Relaxed structures from a DFT study of gaseous TeOBr; name: bromooxotellurium

They can include metastable forms and fragments. An ion may have rearranged or come apart. Learned potentials proposed many of the starting structures.

The neutral form of TeOBr (1 Br, 1 O and 1 Te atoms, doublet), relaxed in ωB97X-D3(BJ):
3
pbc="F F F"
Te 0.769 -0.451 0.033
O -0.529 -1.163 -0.977
Br -0.24 1.614 0.944

The cation of TeOBr (1 Br, 1 O and 1 Te atoms, charge +1, singlet), relaxed in ωB97X-D3(BJ):
3
pbc="F F F"
Te 0.733 -0.432 0.045
O -0.518 -1.128 -0.955
Br -0.215 1.561 0.91

The anion of TeOBr (1 Br, 1 O and 1 Te atoms, charge -1, singlet), relaxed in ωB97X-D3(BJ):
3
pbc="F F F"
Te 0.792 -0.48 -0.001
O -0.548 -1.225 -1.015
Br -0.244 1.705 1.016
